Relaxed structures from a DFT study of (3-dimethylaminopropyl)dimethylindium adsorbed on hydroxylated β-Ga2O3(010), with 5.8 terminal OH and 5.8 bridging OH per nm²

They can include metastable forms and reference structures, such as a clean host or a free molecule. Learned potentials proposed many of the starting structures, and made any amorphous part.

A slab (C7Ga48H50InNO88), relaxed in r2SCAN+rVV10 with the first 64 atoms held:
195
Lattice="11.595 0 0 -2.9132 11.8541 0 0 0 33" pbc="T T F"
H 0.086 2.013 5
H 5.877 2.017 5.003
H 3.481 5.823 5.08
H 9.279 5.826 5.08
H 0.776 6.104 5.14
H 6.575 6.106 5.142
H 3.143 9.469 5.338
H 8.938 9.467 5.337
O 2.661 6.245 5.365
O 8.458 6.245 5.366
O -0.102 5.953 5.536
O 5.697 5.956 5.538
O 2.764 10.25 5.752
O 8.56 10.249 5.751
O -0.211 1.915 5.909
O 5.583 1.913 5.912
H -0.789 7.461 6.334
H 5.008 7.463 6.335
H 4.661 0.448 6.402
H 10.461 0.448 6.402
H -1.98 11.414 6.382
H 3.818 11.414 6.382
H 4.384 3.201 6.571
H 10.173 3.206 6.567
Ga 0.117 4.928 7.009
Ga 5.914 4.929 7.009
Ga 2.827 6.977 6.999
Ga 8.624 6.977 7
O 1.466 0.061 7.066
O 7.263 0.061 7.067
O -1.32 7.886 7.054
O 4.476 7.888 7.054
O 1.3 11.826 7.138
O 7.098 11.827 7.137
O 1.547 3.789 7.156
O 7.344 3.789 7.156
O 4.306 3.982 7.152
O 10.102 3.982 7.155
O 1.374 8.075 7.207
O 7.172 8.075 7.207
Ga 1.709 9.922 7.244
Ga 7.506 9.922 7.244
Ga 1.116 1.959 7.26
Ga 6.912 1.959 7.261
Ga 2.921 4.041 8.534
Ga 8.717 4.042 8.535
Ga 4.236 1.048 8.644
Ga 10.034 1.049 8.644
O 2.686 2.036 8.598
O 8.483 2.036 8.598
O 0.06 5.902 8.586
O 5.857 5.903 8.587
O 2.857 5.961 8.554
O 8.654 5.961 8.554
Ga -0.029 7.827 8.558
Ga 5.768 7.827 8.558
O 0.17 9.835 8.603
O 5.967 9.835 8.604
Ga -1.381 10.825 8.586
Ga 4.416 10.825 8.587
O 2.834 9.941 8.747
O 8.632 9.941 8.747
O 0.025 1.931 8.768
O 5.823 1.93 8.769
O -1.289 7.877 10.043
O 4.504 7.883 10.037
O 1.538 3.853 10.14
O 7.341 3.854 10.134
O 4.141 3.985 10.066
O 9.94 3.989 10.07
Ga -0.039 4.844 10.081
Ga 5.759 4.836 10.073
Ga 2.899 7.003 10.066
Ga 8.697 7.005 10.066
O 1.328 8.009 10.136
O 7.127 8.009 10.131
O 4.273 0.046 10.187
O 10.076 0.047 10.184
Ga 1.329 1.88 10.222
Ga 7.13 1.88 10.209
Ga 1.546 9.99 10.208
Ga 7.346 9.99 10.207
O -1.404 11.822 10.154
O 4.397 11.819 10.151
O 8.578 2.064 11.647
Ga 2.972 4.053 11.596
Ga 8.782 4.057 11.607
O 0.031 5.889 11.599
O 5.83 5.895 11.581
O 2.801 5.967 11.582
O 8.602 5.975 11.589
Ga -0.118 7.81 11.565
Ga 5.68 7.811 11.555
O 0.096 9.803 11.643
O 5.895 9.794 11.633
Ga 4.35 1.069 11.725
Ga 10.155 1.069 11.721
O 0.167 1.944 11.748
O 5.964 1.933 11.726
O 2.776 2.069 11.658
O 2.713 9.922 11.733
O 8.518 9.92 11.727
Ga -1.476 10.808 11.7
Ga 4.323 10.794 11.689
O 4.393 7.846 13.008
O -1.406 7.867 13.024
O 4.244 4.048 13.071
O 10.002 4.069 13.11
Ga 0.037 4.875 13.13
Ga 5.846 4.883 13.109
Ga 2.794 6.97 13.115
Ga 8.61 6.983 13.113
O 1.239 7.959 13.147
O 7.057 7.976 13.149
O 4.301 0.025 13.247
O 10.097 0.005 13.22
Ga 7.233 1.881 13.204
O 1.614 3.916 13.219
O 7.411 3.915 13.169
Ga 1.451 9.956 13.216
Ga 7.261 9.951 13.216
O -1.435 11.818 13.249
O 4.367 11.814 13.228
Ga 1.418 1.899 13.258
Ga -0.29 7.858 14.531
Ga 5.485 7.88 14.514
O 5.826 2.02 14.575
O 2.792 2.106 14.581
O 8.619 2.075 14.55
Ga 3.186 3.995 14.63
O 0.096 5.975 14.637
O 5.966 5.985 14.63
O 0.071 9.702 14.604
O 5.849 9.72 14.585
O 0.047 1.948 14.67
Ga 8.852 3.982 14.665
O 2.854 5.969 14.657
O 8.58 5.98 14.716
O 2.766 9.884 14.738
O 8.559 9.897 14.748
Ga 4.243 1.039 14.795
Ga 10.052 0.987 14.783
Ga -1.381 10.811 14.798
Ga 4.406 10.835 14.792
H 6.904 5.93 14.929
H -0.1 2.775 15.176
H 6.106 2.656 15.256
H -0.377 5.478 15.349
H 3.4 6.469 15.324
H 9.156 6.502 15.365
H 2.222 10.278 15.453
H 8.021 10.311 15.464
O 10.363 4.049 15.85
O -1.392 7.568 16.019
O 4.439 7.603 16.033
O 7.435 3.727 16.146
O 4.48 0.089 16.323
H 7.687 2.798 16.281
H 4.804 4.884 16.317
H -1.824 8.37 16.329
H 3.946 8.398 16.263
O 7.31 11.843 16.285
C 4.048 4.099 16.428
O -1.197 11.525 16.445
O 4.477 11.636 16.41
H 6.489 0.005 16.69
H 0.934 0.178 16.693
H 4.564 3.159 16.656
H 6.433 11.693 16.672
H 0.676 11.75 16.673
H 10.137 3.981 16.781
H 2.363 5.205 17.225
H 7.989 6.894 17.355
H 6.208 6.985 17.416
C 3.086 4.452 17.556
H 2.494 3.574 17.838
C 7.101 6.633 17.934
In 7.039 4.503 18.139
H 4.162 6.04 18.516
H 4.304 2.361 18.626
H 7.549 1.893 18.726
C 3.767 5.053 18.776
H 9.044 2.809 18.878
H 7.171 7.125 18.904
C 7.978 2.818 19.116
N 4.907 4.268 19.316
C 4.53 2.868 19.562
H 3.032 5.186 19.585
H 5.362 2.354 20.042
H 3.653 2.814 20.219
H 7.876 2.824 20.201
H 5.552 5.934 20.426
C 5.312 4.883 20.59
H 6.188 4.372 20.99
H 4.502 4.819 21.326

A slab (C7Ga48H50InNO88), relaxed in r2SCAN+rVV10 with the first 64 atoms held:
195
Lattice="11.595 0 0 -2.9132 11.8541 0 0 0 33" pbc="T T F"
H 0.086 2.013 5
H 5.877 2.017 5.003
H 3.481 5.823 5.08
H 9.279 5.826 5.08
H 0.776 6.104 5.14
H 6.575 6.106 5.142
H 3.143 9.469 5.338
H 8.938 9.467 5.337
O 2.661 6.245 5.365
O 8.458 6.245 5.366
O -0.102 5.953 5.536
O 5.697 5.956 5.538
O 2.764 10.25 5.752
O 8.56 10.249 5.751
O -0.211 1.915 5.909
O 5.583 1.913 5.912
H -0.789 7.461 6.334
H 5.008 7.463 6.335
H 4.661 0.448 6.402
H 10.461 0.448 6.402
H -1.98 11.414 6.382
H 3.818 11.414 6.382
H 4.384 3.201 6.571
H 10.173 3.206 6.567
Ga 0.117 4.928 7.009
Ga 5.914 4.929 7.009
Ga 2.827 6.977 6.999
Ga 8.624 6.977 7
O 1.466 0.061 7.066
O 7.263 0.061 7.067
O -1.32 7.886 7.054
O 4.476 7.888 7.054
O 1.3 11.826 7.138
O 7.098 11.827 7.137
O 1.547 3.789 7.156
O 7.344 3.789 7.156
O 4.306 3.982 7.152
O 10.102 3.982 7.155
O 1.374 8.075 7.207
O 7.172 8.075 7.207
Ga 1.709 9.922 7.244
Ga 7.506 9.922 7.244
Ga 1.116 1.959 7.26
Ga 6.912 1.959 7.261
Ga 2.921 4.041 8.534
Ga 8.717 4.042 8.535
Ga 4.236 1.048 8.644
Ga 10.034 1.049 8.644
O 2.686 2.036 8.598
O 8.483 2.036 8.598
O 0.06 5.902 8.586
O 5.857 5.903 8.587
O 2.857 5.961 8.554
O 8.654 5.961 8.554
Ga -0.029 7.827 8.558
Ga 5.768 7.827 8.558
O 0.17 9.835 8.603
O 5.967 9.835 8.604
Ga -1.381 10.825 8.586
Ga 4.416 10.825 8.587
O 2.834 9.941 8.747
O 8.632 9.941 8.747
O 0.025 1.931 8.768
O 5.823 1.93 8.769
O -1.289 7.877 10.043
O 4.504 7.883 10.037
O 1.538 3.853 10.14
O 7.341 3.854 10.134
O 4.141 3.985 10.066
O 9.94 3.988 10.07
Ga -0.039 4.844 10.081
Ga 5.759 4.836 10.073
Ga 2.899 7.004 10.066
Ga 8.697 7.004 10.066
O 1.327 8.009 10.136
O 7.127 8.008 10.131
O 4.273 0.046 10.187
O 10.076 0.047 10.184
Ga 1.329 1.88 10.222
Ga 7.13 1.88 10.209
Ga 1.545 9.99 10.207
Ga 7.346 9.99 10.207
O -1.404 11.822 10.154
O 4.397 11.819 10.151
O 8.577 2.063 11.646
Ga 2.972 4.053 11.595
Ga 8.782 4.057 11.607
O 0.03 5.889 11.599
O 5.83 5.895 11.581
O 2.801 5.967 11.582
O 8.602 5.975 11.589
Ga -0.119 7.81 11.565
Ga 5.68 7.811 11.555
O 0.095 9.803 11.643
O 5.894 9.794 11.632
Ga 4.35 1.069 11.725
Ga 10.154 1.069 11.721
O 0.166 1.944 11.748
O 5.963 1.933 11.725
O 2.775 2.069 11.657
O 2.712 9.922 11.733
O 8.518 9.919 11.727
Ga -1.477 10.808 11.7
Ga 4.323 10.794 11.689
O 4.392 7.847 13.008
O -1.407 7.866 13.024
O 4.242 4.048 13.07
O 10.001 4.069 13.11
Ga 0.035 4.875 13.13
Ga 5.845 4.882 13.108
Ga 2.793 6.972 13.114
Ga 8.609 6.982 13.114
O 1.237 7.959 13.146
O 7.057 7.975 13.15
O 4.3 0.025 13.247
O 10.096 0.004 13.22
Ga 7.232 1.881 13.204
O 1.613 3.917 13.219
O 7.41 3.915 13.168
Ga 1.449 9.956 13.215
Ga 7.26 9.951 13.216
O -1.436 11.818 13.25
O 4.366 11.813 13.228
Ga 1.417 1.899 13.258
O 8.619 2.075 14.549
Ga -0.292 7.857 14.532
Ga 5.486 7.88 14.514
O 5.825 2.021 14.575
O 2.791 2.106 14.58
Ga 3.184 3.995 14.628
O 0.095 5.975 14.638
O 5.964 5.983 14.63
O 0.069 9.702 14.605
O 5.848 9.72 14.585
O 0.047 1.948 14.671
Ga 8.85 3.982 14.666
O 2.854 5.971 14.656
O 8.577 5.979 14.717
O 2.765 9.883 14.736
O 8.558 9.897 14.749
Ga 4.242 1.04 14.795
Ga 10.051 0.987 14.783
Ga -1.382 10.811 14.799
Ga 4.405 10.834 14.791
H 6.901 5.927 14.931
H -0.101 2.774 15.177
H 6.106 2.656 15.255
H -0.379 5.478 15.349
H 3.4 6.47 15.323
H 9.153 6.501 15.366
H 2.221 10.275 15.452
H 8.02 10.312 15.464
O 10.361 4.049 15.85
O -1.395 7.567 16.019
O 4.445 7.602 16.036
O 7.433 3.721 16.146
O 4.479 0.09 16.323
H 7.686 2.791 16.274
H 4.794 4.888 16.323
H -1.83 8.368 16.328
H 3.958 8.398 16.274
O 7.308 11.844 16.286
C 4.039 4.101 16.43
O -1.197 11.526 16.444
O 4.474 11.635 16.409
H 6.486 0.004 16.689
H 0.934 0.181 16.692
H 4.553 3.161 16.66
H 6.43 11.693 16.672
H 0.676 11.751 16.673
H 10.134 3.988 16.781
H 2.352 5.214 17.212
H 7.99 6.848 17.398
H 6.209 6.955 17.426
C 3.066 4.453 17.547
H 2.464 3.578 17.816
C 7.09 6.593 17.96
In 7.003 4.463 18.147
H 4.141 6.027 18.532
H 4.249 2.344 18.613
H 7.457 1.835 18.695
C 3.737 5.041 18.78
H 8.969 2.719 18.872
H 7.146 7.08 18.933
C 7.902 2.745 19.104
N 4.864 4.241 19.322
C 4.472 2.843 19.555
H 2.994 5.172 19.583
H 5.294 2.317 20.038
H 7.792 2.735 20.188
H 3.587 2.793 20.203
H 5.518 5.892 20.448
C 5.269 4.842 20.602
H 6.141 4.32 21
H 4.456 4.777 21.335

A slab (C7Ga48H50InNO88), relaxed in r2SCAN+rVV10 with the first 64 atoms held:
195
Lattice="11.595 0 0 -2.9132 11.8541 0 0 0 33" pbc="T T F"
H 0.086 2.013 5
H 5.877 2.017 5.003
H 3.481 5.823 5.08
H 9.279 5.826 5.08
H 0.776 6.104 5.14
H 6.575 6.106 5.142
H 3.143 9.469 5.338
H 8.938 9.467 5.337
O 2.661 6.245 5.365
O 8.458 6.245 5.366
O -0.102 5.953 5.536
O 5.697 5.956 5.538
O 2.764 10.25 5.752
O 8.56 10.249 5.751
O -0.211 1.915 5.909
O 5.583 1.913 5.912
H -0.789 7.461 6.334
H 5.008 7.463 6.335
H 4.661 0.448 6.402
H 10.461 0.448 6.402
H -1.98 11.414 6.382
H 3.818 11.414 6.382
H 4.384 3.201 6.571
H 10.173 3.206 6.567
Ga 0.117 4.928 7.009
Ga 5.914 4.929 7.009
Ga 2.827 6.977 6.999
Ga 8.624 6.977 7
O 1.466 0.061 7.066
O 7.263 0.061 7.067
O -1.32 7.886 7.054
O 4.476 7.888 7.054
O 1.3 11.826 7.138
O 7.098 11.827 7.137
O 1.547 3.789 7.156
O 7.344 3.789 7.156
O 4.306 3.982 7.152
O 10.102 3.982 7.155
O 1.374 8.075 7.207
O 7.172 8.075 7.207
Ga 1.709 9.922 7.244
Ga 7.506 9.922 7.244
Ga 1.116 1.959 7.26
Ga 6.912 1.959 7.261
Ga 2.921 4.041 8.534
Ga 8.717 4.042 8.535
Ga 4.236 1.048 8.644
Ga 10.034 1.049 8.644
O 2.686 2.036 8.598
O 8.483 2.036 8.598
O 0.06 5.902 8.586
O 5.857 5.903 8.587
O 2.857 5.961 8.554
O 8.654 5.961 8.554
Ga -0.029 7.827 8.558
Ga 5.768 7.827 8.558
O 0.17 9.835 8.603
O 5.967 9.835 8.604
Ga -1.381 10.825 8.586
Ga 4.416 10.825 8.587
O 2.834 9.941 8.747
O 8.632 9.941 8.747
O 0.025 1.931 8.768
O 5.823 1.93 8.769
O 4.149 3.977 10.047
O 9.946 3.979 10.05
O -1.292 7.88 10.04
O 4.503 7.881 10.041
O 1.541 3.848 10.133
O 7.339 3.846 10.134
Ga -0.037 4.838 10.069
Ga 5.762 4.835 10.065
Ga 2.897 7.002 10.073
Ga 8.695 7.002 10.072
O 1.331 8.014 10.139
O 7.127 8.013 10.139
O 4.277 0.049 10.19
O 10.073 0.048 10.188
Ga 1.329 1.868 10.22
Ga 7.128 1.868 10.222
Ga 1.55 9.994 10.213
Ga 7.346 9.992 10.21
O -1.401 11.813 10.157
O 4.396 11.813 10.159
Ga 2.98 4.042 11.56
Ga 8.783 4.041 11.569
O 0.048 5.901 11.571
O 5.843 5.9 11.564
O 2.815 5.96 11.593
O 8.612 5.96 11.591
Ga -0.124 7.819 11.564
Ga 5.67 7.816 11.564
O 0.093 9.801 11.647
O 5.888 9.797 11.647
Ga 4.354 1.066 11.734
Ga 10.151 1.064 11.733
O 0.172 1.923 11.741
O 5.971 1.923 11.747
O 2.775 2.059 11.658
O 8.574 2.058 11.659
O 2.709 9.94 11.747
O 8.505 9.939 11.742
Ga -1.478 10.811 11.712
Ga 4.32 10.813 11.716
O 4.284 4.003 13.001
O 10.081 4.008 13.011
O 4.387 7.843 13.029
O -1.409 7.851 13.019
Ga 0.073 4.891 13.091
Ga 5.878 4.877 13.073
Ga 2.8 6.96 13.136
Ga 8.605 6.96 13.132
O 1.632 3.91 13.172
O 7.436 3.906 13.172
O 1.246 7.946 13.16
O 7.045 7.94 13.161
Ga 1.444 9.961 13.232
Ga 7.238 9.96 13.225
O 4.27 0.034 13.256
O 10.06 0.029 13.252
Ga 1.407 1.893 13.258
Ga 7.214 1.894 13.262
O -1.434 11.825 13.262
O 4.36 11.824 13.269
Ga 3.197 3.99 14.514
Ga 9.002 3.994 14.541
Ga 5.524 7.841 14.525
Ga -0.292 7.851 14.53
O 0.027 1.958 14.642
O 5.824 1.965 14.649
O 2.78 2.159 14.632
O 8.583 2.159 14.635
O 5.898 5.937 14.592
O 0.11 5.955 14.61
O 0.045 9.698 14.584
O 5.837 9.691 14.576
O 2.849 5.891 14.675
O 8.671 5.896 14.667
O 2.741 9.878 14.741
O 8.548 9.879 14.713
Ga 4.212 1.027 14.823
Ga 10.012 1.018 14.821
Ga -1.404 10.8 14.807
Ga 4.39 10.792 14.81
H -0.062 2.756 15.202
H 5.801 2.724 15.258
H 5.427 5.441 15.306
H -0.336 5.466 15.342
H 3.388 6.374 15.359
H 9.186 6.396 15.362
H 8.015 10.222 15.465
H 2.207 10.287 15.462
O 10.372 4.028 15.85
O 4.504 4.059 15.872
O -1.326 7.532 16.043
O 4.502 7.478 16.051
O 10.235 0.015 16.303
O 1.512 11.849 16.289
H 7.051 4.516 16.403
H -1.726 8.322 16.419
H 7.708 8.231 16.533
H 4.144 8.254 16.494
O -1.267 11.502 16.457
O 4.554 11.492 16.459
H 0.819 0.071 16.723
H 6.653 0.074 16.74
H 10.045 3.921 16.748
H 0.636 11.692 16.683
H 6.444 11.704 16.692
H 4.219 4.076 16.79
H 6.459 9.24 17.24
C 7.372 4.8 17.407
H 8.424 5.096 17.367
C 7.194 8.469 17.473
H 7.264 3.936 18.066
In 6.275 6.584 18.128
H 9.006 9.566 18.077
H 3.636 5.942 18.531
C 8.195 8.97 18.518
H 9.416 7.202 18.63
C 4.421 6.254 19.224
H 7.694 9.657 19.207
C 8.843 7.839 19.312
H 8.993 5.239 19.704
H 4.077 7.162 19.721
H 4.539 5.472 19.978
N 7.845 6.971 19.972
H 9.544 8.234 20.064
C 8.482 5.769 20.506
H 6.587 8.522 20.637
H 7.723 5.11 20.931
C 7.138 7.675 21.042
H 9.213 6.015 21.29
H 6.423 6.996 21.507
H 7.837 8.039 21.809

A slab (Ga48H32O88), relaxed in r2SCAN+rVV10 with the first 64 atoms held:
168
Lattice="11.595 0 0 -2.9132 11.8541 0 0 0 29" pbc="T T F"
H 0.086 2.013 5
H 5.877 2.017 5.003
H 3.481 5.823 5.08
H 9.279 5.826 5.08
H 0.776 6.104 5.14
H 6.575 6.106 5.142
H 3.143 9.469 5.338
H 8.938 9.467 5.337
O 2.661 6.245 5.365
O 8.458 6.245 5.366
O -0.102 5.953 5.536
O 5.697 5.956 5.538
O 2.764 10.25 5.752
O 8.56 10.249 5.751
O -0.211 1.915 5.909
O 5.583 1.913 5.912
H -0.789 7.461 6.334
H 5.008 7.463 6.335
H 4.661 0.448 6.402
H 10.461 0.448 6.402
H -1.98 11.414 6.382
H 3.818 11.414 6.382
H 4.384 3.201 6.571
H 10.173 3.206 6.567
Ga 0.117 4.928 7.009
Ga 5.914 4.929 7.009
Ga 2.827 6.977 6.999
Ga 8.624 6.977 7
O 1.466 0.061 7.066
O 7.263 0.061 7.067
O -1.32 7.886 7.054
O 4.476 7.888 7.054
O 1.3 11.826 7.138
O 7.098 11.827 7.137
O 1.547 3.789 7.156
O 7.344 3.789 7.156
O 4.306 3.982 7.152
O 10.102 3.982 7.155
O 1.374 8.075 7.207
O 7.172 8.075 7.207
Ga 1.709 9.922 7.244
Ga 7.506 9.922 7.244
Ga 1.116 1.959 7.26
Ga 6.912 1.959 7.261
Ga 2.921 4.041 8.534
Ga 8.717 4.042 8.535
Ga 4.236 1.048 8.644
Ga 10.034 1.049 8.644
O 2.686 2.036 8.598
O 8.483 2.036 8.598
O 0.06 5.902 8.586
O 5.857 5.903 8.587
O 2.857 5.961 8.554
O 8.654 5.961 8.554
Ga -0.029 7.827 8.558
Ga 5.768 7.827 8.558
O 0.17 9.835 8.603
O 5.967 9.835 8.604
Ga -1.381 10.825 8.586
Ga 4.416 10.825 8.587
O 2.834 9.941 8.747
O 8.632 9.941 8.747
O 0.025 1.931 8.768
O 5.823 1.93 8.769
O 4.161 3.971 10.028
O -1.281 7.89 10.044
O 4.499 7.883 10.038
O 1.534 3.845 10.118
O 7.342 3.85 10.129
O 9.936 3.984 10.074
Ga -0.05 4.843 10.076
Ga 5.774 4.838 10.07
Ga 2.898 6.997 10.083
Ga 8.707 7.009 10.067
O 7.129 8.013 10.131
O 10.073 0.04 10.181
O 4.272 0.053 10.196
Ga 1.317 1.863 10.217
Ga 7.129 1.874 10.218
O 1.338 8.019 10.15
Ga 1.558 9.999 10.222
Ga 7.354 9.989 10.212
O -1.398 11.814 10.157
O 4.398 11.813 10.155
Ga 2.973 4.039 11.499
Ga 5.676 7.809 11.545
O 8.567 2.05 11.641
Ga 8.764 4.054 11.618
O 0.034 5.901 11.581
O 2.803 5.947 11.596
O 5.829 5.896 11.576
O 8.62 5.984 11.586
Ga -0.098 7.825 11.568
Ga 4.353 1.065 11.745
Ga 10.133 1.055 11.725
O 0.152 1.917 11.732
O 5.971 1.912 11.74
O 2.765 2.06 11.671
O 0.12 9.815 11.665
O 5.896 9.79 11.652
O 8.531 9.934 11.735
Ga -1.457 10.814 11.714
Ga 4.337 10.815 11.711
O 2.715 9.964 11.765
O 4.247 4.003 12.975
O 4.401 7.789 13.027
O -1.358 7.882 13.025
O 1.528 3.888 13.101
O 7.399 3.919 13.125
O 9.966 4.039 13.116
Ga -0.047 4.89 13.104
Ga 5.843 4.873 13.1
Ga 8.656 6.985 13.119
O 7.081 7.961 13.129
O 10.091 0.006 13.236
Ga 1.378 1.896 13.247
Ga 7.235 1.894 13.236
Ga 2.814 6.871 13.202
O 1.307 7.947 13.199
Ga 7.281 9.954 13.228
O 4.299 0.089 13.31
Ga 1.484 9.984 13.261
O -1.4 11.848 13.264
O 4.377 11.809 13.267
Ga 2.984 4.089 14.336
Ga 5.59 7.816 14.452
Ga -0.226 7.856 14.533
O 5.863 2.117 14.634
O 8.613 2.101 14.559
O 0.14 5.945 14.613
O 5.886 5.936 14.646
O 0.094 9.719 14.588
O 5.866 9.651 14.612
O 0.058 1.965 14.664
O 2.832 2.298 14.717
Ga 8.793 4.014 14.727
O 2.954 5.842 14.75
O 8.703 6.024 14.683
O 8.581 9.903 14.734
Ga 10.038 1.02 14.795
Ga 4.286 1.154 14.844
O 2.788 9.895 14.817
Ga -1.36 10.808 14.807
Ga 4.453 10.816 14.822
H -0.113 2.799 15.159
H 6.267 2.693 15.33
H 6.469 5.444 15.307
H -0.34 5.464 15.332
H 9.234 6.521 15.363
H 8.049 10.335 15.451
H 2.256 10.395 15.488
H 3.736 6.803 15.628
O 10.359 4.027 15.846
O 7.227 4.103 15.887
O 4.272 7.632 15.936
H 3.644 8.377 15.897
O -1.216 7.576 16.072
O 7.364 11.822 16.25
O 4.51 0.08 16.283
O -1.164 11.57 16.422
O 4.604 11.568 16.445
H -1.527 8.375 16.506
H 6.674 0.082 16.741
H 0.945 0.17 16.702
H 6.501 11.684 16.675
H 0.719 11.762 16.669
H 10.209 3.987 16.794
H 7.433 4.094 16.826
